Relaxed structures: amorphous SiO2/HfO2 with an oxide layer of 75% Ca and 25% Tm

Each slab has the added oxide between SiO2 below and HfO2 above. Learned potentials melted, quenched and relaxed it. DFT then relaxed only its middle, for up to 12 steps.

A slab (Ca6Hf24O105Si24Tm2), relaxed in r2SCAN:
161
Lattice="10.5 0 0 0 10.5 0 0 0 29" pbc="T T F"
O 7.549 8.555 5.464
O 9.002 6.321 5.645
O 10.416 8.448 5.601
O 5.518 10.246 5.808
O 6.22 2.295 5.995
Si 8.935 7.883 6.005
O 3.552 1.296 6.105
O 8.865 1.651 6.189
O 2.268 9.375 6.217
O 0.997 1.225 6.334
O 2.024 6.709 6.258
O 0.493 4.634 6.404
Si 5.123 1.172 6.486
O 8.237 4.099 6.455
Si 1.264 8.144 6.504
Si 6.49 9.203 6.543
Si 2.34 0.419 6.74
Si 7.66 2.62 6.707
Si 9.44 5.14 6.673
Si 1.809 5.321 7.124
Si 10.136 1.412 7.159
O 3.163 4.462 7.426
O 5.609 8.139 7.398
O 8.773 8.165 7.614
O 7.305 10.165 7.591
O 9.89 0.076 8.037
O 5.156 1.197 8.123
O 0.75 8.021 8.053
O 10.246 2.674 8.187
O 9.471 5.821 8.151
O 2.434 0.303 8.349
O 7.465 2.416 8.312
Si 8.641 9.618 8.316
O 1.423 5.681 8.677
O 5.323 3.706 8.824
Si 4.047 4.688 8.818
O 4.529 6.225 8.83
Si 0.167 6.698 8.85
Si 5.025 7.752 8.874
Si 6.013 2.256 9.021
O 3.753 8.69 9.291
Si 2.974 10.07 9.726
Si 10.044 2.949 9.794
O 8.409 9.153 9.872
O 3.223 4.366 10.145
O 6.029 8.075 10.104
O 8.746 3.833 10.214
O 0.728 3.867 10.361
O 7.925 6.399 10.445
O 10.454 7.121 10.357
O 10.062 1.478 10.545
O 6.243 1.641 10.478
Si 7.565 7.962 10.614
O 1.601 9.967 10.644
O 4.12 0.152 10.786
O 2.148 1.871 10.784
Si 2.19 3.473 10.986
Si 0.956 0.861 11.283
Si 8.314 5.014 11.253
Si 5.013 1.334 11.542
O 4.357 2.739 11.841
Si 0.094 6.752 11.919
O 7.159 4.466 12.163
O 9.584 5.482 12.233
O 7.454 8.344 12.203
O 1.613 6.46 12.292
O 2.054 3.847 12.553
O 10.016 8.013 12.729
Ca 5.125 8.965 12.653
O 0.578 0.955 12.819
O 5.612 0.696 12.889
Ca 8.794 1.39 13.093
O 3.929 5.598 13.1
Tm 5.358 4.044 13.178
Si 2.35 5.329 13.238
Si 8.615 8.434 13.443
O 8.63 9.918 14.005
O 1.431 5.139 14.554
Ca 1.18 2.36 14.672
O 8.204 7.5 14.671
O 4.806 9.402 14.683
O 9.271 2.74 14.781
O 4.67 2.955 14.885
Ca 9.09 5.333 14.858
O 6.951 4.212 15.102
Hf 4.869 0.846 15.188
O 2.833 0.931 15.529
O 6.976 0.95 15.621
O 3.628 5.939 15.732
Hf 7.779 2.685 16.169
Tm 8.008 9.336 16.166
Hf 5.133 4.596 16.274
Ca 4.412 7.95 16.369
Hf 1.932 5.268 16.591
O 10.355 5.865 16.642
O 1.263 3.368 16.722
O 6.142 6.191 16.796
O 4.764 0.508 17.215
O 6.358 8.727 17.264
O 0.589 0.391 17.412
Hf 2.593 0.568 17.492
O 6.116 3.25 17.543
O 9.402 8.509 17.546
O 3.606 4.277 17.613
O 9.065 2.996 17.709
O 8.016 0.146 18.244
O 1.696 6.581 18.176
O 2.949 9.25 18.23
Hf 10.031 6.739 18.394
Hf 0.428 3.023 18.497
O 4.241 6.936 18.453
Hf 6.098 10.294 18.647
Hf 6.274 6.814 18.662
O 2.695 2.104 18.766
O 8.166 6.086 18.758
Hf 9.919 10.134 18.851
Hf 4.486 3.19 19.036
Ca 7.859 3.904 19.401
O 0.172 4.783 19.41
Hf 2.773 7.662 19.38
O 0.041 1.44 19.64
O 5.594 1.564 19.592
O 5.664 4.923 19.596
O 0.439 8.459 19.579
O 5.86 8.598 19.668
O 4.132 3.279 21.221
O 9.384 3.282 21.212
O 4.133 6.775 21.221
O 9.384 6.774 21.211
O 4.137 10.275 21.219
O 9.387 10.274 21.211
O 1.412 3.27 21.413
O 6.659 3.274 21.416
O 1.412 6.77 21.415
O 6.661 6.773 21.417
O 1.414 10.271 21.41
O 6.662 10.273 21.412
Hf 0.302 1.52 21.695
Hf 5.549 1.523 21.705
Hf 0.298 5.021 21.698
Hf 5.547 5.024 21.706
Hf 0.301 8.519 21.696
Hf 5.55 8.524 21.704
Hf 2.882 3.269 22.805
Hf 8.136 3.273 22.799
Hf 2.884 6.769 22.805
Hf 8.137 6.771 22.8
Hf 2.884 10.269 22.803
Hf 8.138 10.272 22.797
O 1.737 1.518 23.227
O 4.18 1.523 23.177
O 6.992 1.522 23.226
O 9.431 1.525 23.165
O 1.736 5.018 23.228
O 4.177 5.024 23.18
O 6.99 5.023 23.23
O 9.43 5.026 23.172
O 1.737 8.521 23.227
O 4.179 8.522 23.176
O 6.991 8.524 23.227
O 9.432 8.522 23.167

A slab (Ca6Hf24O105Si24Tm2), relaxed in r2SCAN:
161
Lattice="10.5 0 0 0 10.5 0 0 0 29" pbc="T T F"
O 5.884 4.93 5.379
O 6.747 2.186 5.465
O 7.482 9.965 5.531
O 4.007 6.961 5.664
O 6.456 7.503 5.677
O 4.28 2.982 5.828
O 2.395 1.121 5.947
O 2.08 8.963 5.872
Si 5.82 3.424 6.035
O 1.711 3.65 6.031
O 1.597 6.34 6.001
Si 5.43 6.338 6.107
Si 7.099 0.85 6.332
Si 7.484 8.54 6.343
Si 2.645 7.499 6.353
O 8.898 7.745 6.39
Si 2.865 2.581 6.468
O 9.919 5.189 6.451
Si 1.023 4.974 6.643
Si 1.762 10.338 6.702
O 0.201 0.15 7.032
O 5.765 0.5 7.231
Si 9.241 6.435 7.28
O 8.332 1.097 7.352
O 6.34 3.605 7.576
O 5.428 6.012 7.722
O 7.07 8.876 7.891
O 7.943 5.783 7.972
O 2.886 7.628 7.958
O 3.097 2.569 8.068
O 2.472 10.2 8.146
Si 9.657 0.679 8.162
O 1.308 4.886 8.245
Si 6.574 5.019 8.359
O 10.321 6.966 8.401
Si 6.027 9.979 8.482
Si 3.154 8.936 8.88
O 10.076 2.051 8.956
O 4.735 9.194 9.01
Si 0.498 5.758 9.322
O 9.352 10.144 9.368
O 6.79 0.201 9.684
Si 3.055 2.532 9.737
O 9.895 4.638 9.816
O 6.495 5.026 9.951
Si 10.428 3.086 10.134
O 4.27 3.553 10.198
O 1.559 3.022 10.268
O 2.552 8.568 10.31
Si 8.116 10.129 10.442
O 3.418 1.131 10.488
O 1.182 6.268 10.651
Si 5.628 4 10.944
O 7.926 8.713 11.114
O 6.751 2.869 11.185
Ca 8.223 6.562 11.204
O 9.506 2.793 11.432
O 8.195 0.647 11.737
Si 2.97 8.363 11.853
Si 8.044 2.267 11.999
O 4.425 7.611 11.976
Si 3.714 0.766 12.131
O 5.312 4.982 12.177
Si 0.972 6.135 12.307
O 5.235 0.466 12.469
O 2.933 9.831 12.504
O 9.927 6.445 12.672
O 1.922 7.458 12.745
O 1.621 4.774 12.825
O 2.942 1.952 12.904
Si 5.276 6.484 12.852
O 6.788 7.054 12.949
Ca 6.804 9.575 13.072
O 7.834 2.624 13.517
Hf 1.672 3.038 13.991
O 4.524 6.317 14.249
O 0.169 1.791 14.314
Ca 8.511 6.904 14.627
O 0.05 4.363 14.933
Ca 2.852 7.672 15.022
Tm 9.056 2.867 15.17
O 8.142 9.154 15.266
Ca 10.464 10.438 15.53
O 2.61 2.889 15.665
O 7.074 5.584 15.694
O 1.896 9.415 15.817
O 1.937 5.938 15.917
Tm 5.006 5.139 15.966
Si 0.479 5.289 16.174
O 8.593 1.224 16.501
O 9.767 6.333 16.537
O 4.463 6.82 17.154
Hf 7.67 9.594 17.161
O 8.837 3.842 17.264
O 1.022 0.882 17.436
O 3.634 0.74 17.503
O 6.292 3.961 17.549
O 0.949 4.332 17.477
O 6.375 0.63 17.566
O 3.682 4.23 17.583
Hf 7.758 5.643 17.636
O 7.12 7.687 17.648
Hf 2.55 2.426 17.672
Hf 2.326 9.642 17.732
Hf 7.598 2.335 17.947
O 1.779 7.714 17.89
Hf 2.577 5.953 18.105
O 9.329 9.701 18.203
O 4.05 9.162 18.819
Hf 5.379 7.579 18.998
Ca 10.306 7.629 18.997
Hf 5.025 0.521 19.088
Hf 10.435 0.707 19.13
O 9.115 5.696 19.134
Hf 5.011 4.109 19.2
Hf 10.263 4.112 19.159
O 9.107 2.269 19.279
O 3.928 2.377 19.281
O 6.508 5.777 19.405
O 1.219 2.439 19.462
O 4.002 5.953 19.528
O 1.226 9.668 19.53
O 6.419 2.344 19.605
O 1.233 5.643 19.604
O 6.446 9.389 19.558
O 0.066 0.626 21.221
O 5.318 0.624 21.223
O 0.062 4.114 21.231
O 5.313 4.113 21.225
O 0.065 7.612 21.22
O 5.316 7.614 21.218
O 2.591 0.617 21.412
O 7.841 0.62 21.419
O 2.587 4.113 21.425
O 7.838 4.117 21.428
O 2.587 7.61 21.409
O 7.838 7.618 21.416
Hf 1.471 2.364 21.711
Hf 6.723 2.367 21.713
Hf 1.47 5.861 21.71
Hf 6.723 5.866 21.707
Hf 1.475 9.364 21.698
Hf 6.725 9.368 21.706
Hf 4.057 0.613 22.802
Hf 9.31 0.618 22.805
Hf 4.058 4.111 22.808
Hf 9.307 4.116 22.814
Hf 4.056 7.611 22.797
Hf 9.307 7.617 22.803
O 0.099 2.363 23.184
O 2.907 2.359 23.237
O 5.347 2.365 23.182
O 8.159 2.366 23.241
O 0.097 5.868 23.182
O 2.908 5.866 23.233
O 5.346 5.865 23.174
O 8.157 5.872 23.236
O 0.098 9.368 23.165
O 2.908 9.361 23.223
O 5.346 9.365 23.17
O 8.16 9.367 23.234

A slab (Ca6Hf24O105Si24Tm2), relaxed in r2SCAN:
161
Lattice="10.5 0 0 0 10.5 0 0 0 29" pbc="T T F"
O 0.84 8.941 5.323
O 9.098 7.178 5.565
O 5.346 7.885 5.642
O 3.725 9.862 5.586
O 8.989 4.465 5.827
O 6.382 10.398 5.776
O 1.665 0.791 5.889
O 8.192 1.866 5.982
O 4.191 5.452 6.018
O 6.791 5.821 6.042
Si 2.143 9.735 6.027
O 2.261 3.598 6.054
Si 9.937 8.491 6.102
Si 5.168 9.394 6.209
O 8.937 9.77 6.191
Si 8.383 5.905 6.312
Si 5.375 6.476 6.44
Si 7.77 0.373 6.49
Si 1.586 2.216 6.652
Si 9.028 3.075 6.679
Si 2.922 4.879 6.846
O 0.037 2.566 6.858
O 1.899 6.135 7.085
O 2.336 8.826 7.388
O 10.449 7.977 7.556
O 5.347 9.317 7.838
O 8.534 5.994 7.937
Si 1.474 7.513 7.864
O 2.355 1.893 8.038
O 5.153 6.781 8.037
O 7.542 0.557 8.086
O 8.458 3.424 8.177
O 3.437 4.273 8.276
Si 8.52 4.809 9.047
Si 5.214 8.133 8.953
Si 2.932 2.97 9.091
O 1.685 7.299 9.434
O 6.747 8.143 9.477
Si 8.12 1.026 9.56
O 9.552 1.835 9.864
O 4.25 2.481 9.87
O 9.828 4.498 9.995
O 7.203 4.938 9.954
O 1.58 3.124 10.075
O 4.079 8.301 10.072
O 6.818 1.708 10.243
O 8.525 10.101 10.258
Si 10.482 3.074 10.476
Si 2.616 7.761 10.673
Si 7.642 8.765 10.652
Si 5.437 2.179 10.956
O 8.743 7.786 11.316
Si 6.661 5.046 11.487
O 2.911 6.439 11.568
O 2.062 8.949 11.564
O 5.835 3.6 11.761
O 6.618 9.113 11.838
O 5.904 6.382 11.872
Ca 10.38 9.489 11.98
O 4.78 1.252 12.082
O 10.36 2.871 12.118
Ca 4.494 9.467 12.446
O 7.9 5.055 12.549
Tm 7.451 7.431 13.045
O 7.599 1.262 13.144
Si 3.17 6.439 13.176
O 0.615 0.604 13.48
Si 0.466 2.186 13.515
Ca 4.376 2.787 13.688
Tm 7.974 3.291 13.701
O 3.838 5.018 13.727
O 8.764 9.309 13.659
O 4.099 7.599 13.763
O 1.827 2.999 13.924
O 1.737 6.247 13.977
Si 7.579 10.389 13.951
O 6.142 9.553 14.219
O 9.831 2.508 14.7
O 6.222 3.502 14.898
Hf 2.176 4.632 15.043
O 8.844 4.745 15.279
O 7.34 6.893 15.274
Ca 5.187 6.065 15.367
Ca 10.036 0.049 15.596
O 7.8 0.232 15.582
O 3.757 3.804 16.048
Si 8.604 6.196 15.985
O 9.931 7.149 15.999
O 5.087 1.124 16.216
Hf 6.001 9.921 16.212
O 0.868 4.367 16.614
Hf 5.551 3.053 16.703
Hf 9.534 3.377 16.689
O 4.555 8.44 16.694
O 2.958 6.165 16.803
O 0.019 1.721 17.157
O 7.649 2.68 17.318
O 5.813 5.097 17.437
Si 3.406 7.602 17.469
O 8.553 5.712 17.597
Hf 0.2 7.707 17.736
O 2.05 8.44 17.73
O 9.81 9.453 17.676
O 6.942 9.395 17.931
O 2.389 2.587 17.998
Hf 2.176 4.666 18.195
O 5.43 2.186 18.759
O 0.644 5.917 18.807
O 9.567 3.547 18.939
O 4.111 7.171 18.9
Hf 0.537 1.939 19.074
Hf 5.552 5.676 19.244
Hf 8.48 9.504 19.198
Hf 7.595 2.248 19.277
O 3.962 4.366 19.319
O 9.284 0.899 19.414
O 9.44 7.63 19.427
Hf 3.578 2.361 19.527
Hf 9.16 5.578 19.479
Ca 5.246 9.096 19.487
O 1.996 0.798 19.89
O 1.577 3.679 19.949
O 7.112 4.229 19.884
O 6.702 7.318 19.905
O 6.912 0.391 19.975
O 3.118 2.24 21.545
O 8.367 2.251 21.536
O 3.12 5.745 21.543
O 8.37 5.737 21.536
O 3.116 9.242 21.544
O 8.365 9.238 21.535
O 0.593 2.244 21.731
O 5.841 2.244 21.731
O 0.596 5.745 21.735
O 5.843 5.742 21.729
O 0.59 9.244 21.73
O 5.839 9.244 21.732
Hf 1.71 0.493 22.026
Hf 6.956 0.494 22.019
Hf 1.713 3.993 22.027
Hf 6.964 3.993 22.022
Hf 1.712 7.494 22.029
Hf 6.959 7.494 22.018
Hf 4.378 2.241 23.127
Hf 9.625 2.243 23.12
Hf 4.38 5.742 23.125
Hf 9.625 5.741 23.122
Hf 4.375 9.242 23.127
Hf 9.623 9.242 23.119
O 0.273 0.493 23.548
O 3.084 0.492 23.498
O 8.333 0.494 23.484
O 3.089 3.995 23.497
O 5.531 3.992 23.549
O 8.336 3.995 23.497
O 3.087 7.495 23.5
O 5.529 7.492 23.548
O 8.335 7.49 23.488
O 5.526 0.493 23.551
O 0.278 3.991 23.55
O 0.275 7.494 23.552

A slab (Ca6Hf24O105Si24Tm2), relaxed in r2SCAN:
161
Lattice="10.5 0 0 0 10.5 0 0 0 29" pbc="T T F"
O 9.739 0.756 5.468
O 1.187 9.284 5.598
O 9.006 8.667 5.796
O 8.738 3.546 5.895
O 8.251 6.157 5.879
Si 10.173 9.781 6.054
O 3.973 8.956 6.197
O 6.047 0.08 6.313
O 2.245 6.961 6.255
Si 9.345 2.083 6.378
O 5.645 2.652 6.404
O 3.972 4.904 6.404
O 6.487 8.022 6.466
Si 2.411 8.58 6.469
Si 8.047 7.609 6.593
Si 8.325 4.835 6.816
O 3.032 2.526 6.922
Si 5.438 9.182 6.872
O 0.265 2.458 7.045
Si 4.377 3.445 7.036
Si 6.451 1.424 7.116
O 8.058 1.578 7.239
Si 2.793 5.747 7.183
Si 1.647 2.975 7.677
O 1.712 4.614 7.655
O 6.914 4.845 7.663
O 10.213 9.863 7.675
O 9.506 5.06 7.929
O 2.159 9.079 8.005
O 8.411 7.379 8.202
O 3.34 6.514 8.495
O 5.422 9.258 8.515
O 5.941 1.275 8.649
O 4.755 3.789 8.596
O 0.404 7.352 8.598
Si 0.667 8.96 8.619
Si 9.608 6.411 8.827
Si 6.05 4.673 9.044
O 1.731 2.239 9.106
Si 6.109 10.394 9.509
O 5.556 6.128 9.622
Si 4.074 6.755 9.909
O 7.727 10.23 9.875
O 10.431 9.263 10.041
O 6.84 3.917 10.225
O 2.362 10.486 10.201
O 10.134 1.165 10.428
Si 1.344 1.253 10.38
O 9.408 6.215 10.393
O 3.83 8.255 10.412
Si 9.233 10.238 10.567
O 5.096 10.463 10.768
O 0.523 4.212 10.988
Si 3.612 9.748 11.043
Ca 3.122 3.54 11.086
O 3.411 5.847 11.085
Si 10.442 5.598 11.479
O 1.633 1.945 11.776
Si 6.627 3.679 11.875
O 1.079 6.649 11.978
O 9.102 9.949 12.125
O 5.118 3.207 12.165
Tm 10.068 2.753 12.302
O 7.834 2.694 12.393
Si 2.542 6.056 12.52
O 6.873 5.16 12.575
O 3.291 9.783 12.582
O 8.091 7.526 12.654
O 9.478 5.167 12.771
O 2.506 4.551 13.043
Si 8.097 6.003 13.21
Si 8.529 8.974 13.356
O 3.056 7.124 13.569
O 7.261 9.782 13.921
Ca 1.553 8.992 14.029
Ca 4.989 9.62 14.113
O 10.154 1.799 14.173
Ca 3.914 3.241 14.298
O 9.733 8.71 14.369
Ca 7.59 1.435 14.461
O 8.074 6.01 14.825
O 5.194 1.366 14.978
Si 0.685 1.618 15.447
O 4.925 4.982 15.367
O 1.852 2.798 15.48
O 5.582 7.67 15.53
O 1.439 0.187 15.568
Tm 3.378 6.725 15.683
O 3.544 8.989 15.699
Hf 6.471 5.929 16.015
O 1.382 7.686 16.083
O 7.27 2.417 16.53
Ca 9.666 7.864 16.501
O 10.303 2.003 16.794
Hf 5.421 1.626 16.917
O 2.903 5.157 17.222
Hf 2.098 9.236 17.172
O 6.59 10.352 17.181
Hf 5.245 8.749 17.345
O 7.419 4.798 17.437
Hf 1.834 3.437 17.465
O 0.008 4.526 17.529
O 0.094 9.651 17.526
O 3.737 2.556 17.645
O 3.896 10.458 17.625
Hf 8.794 3.208 17.669
O 6.484 7.153 17.76
O 3.663 7.616 17.842
O 9.039 6.825 18.615
O 1.541 1.811 18.745
O 8.723 1.576 18.854
Hf 10.463 0.345 19.022
Hf 3.33 5.943 19.034
Hf 7.101 0.221 19.142
O 5.513 1.49 19.1
Hf 7.237 5.886 19.145
O 1.564 6.942 19.064
Hf 3.398 1.081 19.206
Hf 0.065 5.742 19.179
O 5.289 5.242 19.432
O 5.627 9.258 19.407
O 1.939 9.913 19.361
O 8.775 4.311 19.494
O 1.912 4.366 19.459
O 8.821 9.63 19.511
O 0.075 2.48 21.044
O 3.6 2.481 21.047
O 7.088 2.478 21.05
O 0.09 7.731 21.042
O 3.61 7.732 21.04
O 7.1 7.729 21.045
O 0.092 5.006 21.242
O 3.598 5.007 21.243
O 7.094 5.009 21.248
O 0.091 10.258 21.235
O 3.595 10.26 21.233
O 7.094 10.26 21.242
Hf 1.843 3.9 21.527
Hf 5.346 3.894 21.536
Hf 8.84 3.893 21.533
Hf 1.844 9.149 21.52
Hf 5.346 9.145 21.524
Hf 8.842 9.144 21.526
Hf 0.087 1.231 22.627
Hf 3.592 1.23 22.628
Hf 7.09 1.231 22.635
Hf 0.096 6.483 22.628
Hf 3.601 6.485 22.628
Hf 7.098 6.485 22.635
O 1.841 0.09 23.045
O 1.835 2.53 22.994
O 5.34 2.528 23.013
O 8.834 2.528 23.011
O 1.851 7.783 22.991
O 5.351 7.781 23.003
O 8.847 7.78 23.005
O 5.337 0.085 23.051
O 8.843 0.085 23.053
O 1.847 5.343 23.051
O 5.345 5.339 23.059
O 8.849 5.338 23.057

A slab (Ca6Hf24O105Si24Tm2), relaxed in r2SCAN:
161
Lattice="10.5 0 0 0 10.5 0 0 0 28" pbc="T T F"
O 8.508 2.124 5.093
O 2.84 7.321 5.143
O 8 7.351 5.104
O 0.157 7.94 5.06
O 0.565 1.267 5.247
O 5.884 2.443 5.332
O 5.411 6.386 5.308
O 2.162 9.77 5.257
O 3.276 1.653 5.464
O 7.429 4.682 5.461
O 9.048 9.944 5.459
Si 1.643 8.293 5.64
Si 9.534 1 5.726
Si 9.2 8.319 5.71
Si 7.337 3.072 5.766
Si 6.974 6.236 5.779
Si 1.981 0.748 5.873
Si 3.934 6.487 6.002
O 3.195 5.057 6.227
Si 4.66 1.943 6.282
O 4.979 0.571 7.098
O 1.437 8.235 7.237
O 9.583 1.3 7.329
O 9.196 7.953 7.313
O 7.467 2.858 7.374
O 4.41 3.12 7.371
O 7.012 6.582 7.381
O 4.149 7.168 7.444
O 1.915 0.639 7.518
Si 3.121 4.091 7.515
O 1.792 3.168 7.647
O 7.395 0.229 7.944
Si 8.22 1.629 8.133
Si 8.152 7.243 8.341
Si 5.835 0.018 8.351
O 5.664 8.919 8.501
Si 1.863 1.843 8.61
Si 4.339 8.069 8.727
O 9.09 5.918 8.804
Si 1.577 8.54 8.79
O 3.185 4.877 8.932
O 3.125 9.09 8.906
O 1.7 6.997 9.384
O 0.484 9.381 9.509
O 3.167 2.045 9.598
O 0.642 1.785 9.664
O 8.268 2.049 9.703
O 7.789 7.93 9.713
O 5.438 0.578 9.813
Si 2.88 6.072 9.951
O 4.317 6.956 9.988
O 0.274 4.301 10.162
Si 9.543 5.344 10.208
O 8.25 4.521 10.848
Ca 9.374 9.022 10.831
Si 0.56 2.853 10.881
Si 3.499 2.731 11.07
Ca 6.043 5.591 11.093
Si 4.838 0.133 11.246
Si 8.23 2.843 11.163
O 4.425 4.011 11.218
O 10.058 6.515 11.278
O 3.57 9.62 11.303
O 2.334 5.795 11.47
O 1.964 2.933 11.695
O 9.744 2.538 11.772
O 4.28 1.511 11.932
O 1.354 8.19 11.973
O 7.046 2.594 12.144
Si 1.043 6.596 12.078
O 5.994 9.873 12.085
Si 2.463 9.293 12.428
O 6.745 7.156 12.561
Si 6.805 8.715 12.935
O 1.678 0.087 12.95
O 8.38 9.157 13.004
O 0.692 6.079 13.543
Ca 5.487 2.361 13.827
O 3.231 8.702 13.751
Ca 9.057 6.93 13.893
O 6.292 8.934 14.486
Ca 1.998 4.659 14.767
O 3.651 3.293 14.924
O 0 8.933 14.868
Hf 1.325 10.313 14.904
O 10.42 1.183 15.026
Tm 8.632 10.372 14.989
O 7.061 1.384 15.162
Hf 4.442 9.398 15.162
O 4.172 0.752 15.253
O 8.69 6.295 15.969
O 2.526 8.967 16.417
Hf 3.497 2.324 16.633
O 2.078 6.097 16.623
O 8.511 8.925 16.643
O 1.833 0.921 16.662
O 1.637 3.462 16.687
Ca 0.074 7.403 16.681
O 8.924 3.408 16.795
O 5.155 6.026 16.756
O 5.451 3.112 16.869
Tm 7.071 7.286 16.911
O 5.191 8.641 16.86
O 8.911 0.881 17.001
Hf 7.271 2.169 16.984
Hf 0.091 2.044 17.107
Hf 3.602 7.149 17.336
O 3.802 0.6 18.167
O 6.844 0.634 18.237
Hf 5.371 4.614 18.302
Hf 1.771 4.743 18.325
Hf 8.871 4.732 18.328
O 0.035 5.816 18.337
Hf 1.969 10.038 18.291
O 7.153 5.783 18.4
Hf 8.91 9.873 18.35
Hf 5.368 9.905 18.472
O 0.256 0.645 18.579
O 3.521 3.343 18.583
O 0.164 8.673 18.618
O 0.128 3.311 18.809
O 7.134 3.325 18.816
O 3.564 5.835 18.789
O 7.12 8.591 18.826
O 3.518 8.575 18.855
O 8.855 4.469 20.449
O 5.355 9.724 20.45
O 1.857 4.468 20.454
O 5.354 4.475 20.452
O 1.857 9.716 20.453
O 8.852 9.72 20.45
O 1.854 1.939 20.646
O 5.354 1.947 20.644
O 8.855 1.942 20.646
O 1.854 7.189 20.647
O 8.855 7.192 20.641
O 5.354 7.197 20.651
Hf 0.106 3.056 20.935
Hf 3.604 3.059 20.935
Hf 7.105 3.06 20.933
Hf 0.105 8.305 20.933
Hf 3.603 8.308 20.937
Hf 7.105 8.31 20.933
Hf 1.854 0.47 22.037
Hf 5.354 0.473 22.034
Hf 8.853 0.471 22.035
Hf 1.854 5.72 22.039
Hf 5.354 5.723 22.038
Hf 8.854 5.722 22.033
O 0.104 4.426 22.407
O 3.605 4.427 22.41
O 7.105 4.428 22.407
O 0.103 9.676 22.404
O 3.606 9.677 22.41
O 7.105 9.678 22.408
O 0.104 1.617 22.465
O 3.604 1.619 22.461
O 7.103 1.621 22.459
O 0.102 6.868 22.462
O 3.602 6.869 22.465
O 7.107 6.87 22.46

A slab (Ca6Hf24O105Si24Tm2), relaxed in r2SCAN:
161
Lattice="10.5 0 0 0 10.5 0 0 0 29" pbc="T T F"
O 2.934 7.616 5.357
O 2.021 5.082 5.511
O 2.283 10.496 5.725
O 10.009 3.853 5.876
O 4.697 5.555 5.915
Si 3.159 6.142 6.041
O 1.854 2.555 6.13
O 7.084 4.106 6.131
Si 2.674 8.983 6.239
Si 1.091 3.98 6.309
O 6.705 0.15 6.489
Si 2.622 1.268 6.709
O 4.266 1.364 6.697
Si 8.585 3.684 6.722
O 9.384 10.019 6.686
Si 6.032 5.204 6.805
O 4.204 9.258 6.816
Si 5.177 0.056 7.096
O 8.49 2.088 7.066
O 6.965 6.523 7.059
O 1.292 8.655 7.071
Si 8.154 0.487 7.217
O 9.471 7.399 7.289
Si 10.236 8.835 7.482
O 2.877 6.383 7.628
O 1.141 4.42 7.875
O 8.774 4.814 7.903
Si 8.352 6.4 7.921
O 2.164 1.002 8.269
O 5.543 4.683 8.279
Si 2.068 5.465 8.691
O 5.476 10.496 8.659
O 8.065 0.122 8.795
O 10.206 9.215 9.062
O 4.125 2.528 9.243
Si 4.63 4.036 9.422
O 7.994 6.892 9.425
Si 2.886 1.538 9.694
O 3.28 4.908 9.653
O 1.128 6.344 9.688
Si 9.077 9.994 9.869
Si 5.053 9.979 10.14
O 3.541 0.234 10.396
O 4.489 8.487 10.453
O 9.762 0.71 10.642
O 7.6 2.444 10.64
O 5.637 4.331 10.679
O 2.062 2.26 10.887
Si 8.207 7.325 10.981
O 8.618 8.95 11.044
Si 0.683 6.718 11.231
O 6.118 10.488 11.163
Si 8.933 1.867 11.432
O 9.931 3.106 11.497
Si 6.773 3.508 11.53
Ca 4.926 6.481 11.521
O 9.527 6.454 11.472
O 0.931 8.256 11.617
O 6.965 7.262 11.941
Tm 2.915 9.15 11.977
O 1.15 5.535 12.238
O 7.759 4.356 12.464
Si 1.967 1.986 12.553
O 5.841 2.69 12.588
O 3.154 7.119 12.565
O 1.583 0.414 12.709
O 8.52 1.114 12.827
Hf 9.885 4.437 12.937
Ca 6.644 9.54 12.964
Ca 10.209 9.782 12.97
O 4.021 4.688 13.1
O 3.464 2.075 13.226
O 1.143 3.107 13.405
Si 4.553 3.222 13.501
O 4.452 9.199 13.489
Hf 2.485 5.842 13.912
Tm 7.409 2.369 14.307
O 9.23 3.468 14.502
O 0.438 5.653 14.674
O 6.378 0.463 14.797
O 5.313 3.223 14.919
O 5.767 7.455 14.947
Si 4.4 8.381 14.863
O 10.359 8.707 14.9
O 3.07 7.521 15.172
O 8.238 6.723 15.449
Ca 0.601 3.467 15.688
O 2.83 4.771 15.674
Hf 10.178 7.114 15.855
Si 6.745 6.78 16.058
O 4.601 9.472 16.09
Si 5.75 0.169 16.258
O 7.353 2.429 16.448
O 6.344 5.275 16.52
O 4.802 1.4 16.94
Hf 5.692 3.435 16.926
O 7 10.285 17.221
O 1.301 6.751 17.384
O 6.776 7.561 17.526
O 1.743 3.302 17.647
Hf 2.845 5.291 17.591
Ca 2.962 8.703 17.57
O 9.543 3.446 17.748
O 9.346 7.256 17.78
O 1.91 0.198 17.922
O 9.44 0.191 17.854
O 4.174 6.721 17.933
Hf 3.095 1.81 18.171
Hf 8.194 1.803 18.179
Ca 8.124 5.275 18.191
O 4.201 3.8 18.29
Hf 8.264 8.973 18.284
O 6.75 3.407 18.785
O 4.878 9.374 18.914
Hf 0.38 3.595 19.285
Hf 0.527 7.02 19.33
Hf 5.41 7.442 19.312
Hf 0.352 0.189 19.363
O 10.148 8.823 19.393
O 1.861 5.205 19.471
O 7.267 0.782 19.624
O 1.67 1.902 19.693
O 2.324 8.225 19.704
O 4.251 1.618 19.806
O 9.642 1.912 19.84
O 9.721 5.265 19.82
O 7.295 8.529 19.969
O 6.905 5.958 20.11
Hf 5.485 0.053 20.475
Hf 5.388 3.773 20.483
O 4.462 5.808 20.628
O 4.9 8.465 21.192
O 1.373 10.274 21.191
O 1.008 3.63 21.316
O 1.227 6.889 21.331
O 9.384 10.249 21.314
O 6.336 2.373 21.411
Hf 2.584 1.637 21.453
Hf 8.19 1.495 21.605
O 3.632 3.456 21.605
Hf 2.527 5.25 21.63
Hf 8.223 5.317 21.57
O 9.269 7.107 21.569
Hf 2.815 8.674 21.639
O 8.879 3.413 21.81
O 3.811 0.098 21.877
Hf 7.886 8.617 21.976
O 6.883 10.411 21.974
O 6.314 4.83 22.35
Hf 5.441 6.694 22.429
O 3.445 6.841 22.691
Hf 0.191 10.347 22.904
Hf 0.015 3.462 23.01
Hf 0.13 7 23.029
O 1.403 1.679 23.116
O 9.399 1.497 23.298
O 1.396 5.105 23.339
O 1.484 8.725 23.27
O 9.42 5.288 23.351
O 6.716 7.821 23.381
O 9.457 8.758 23.454
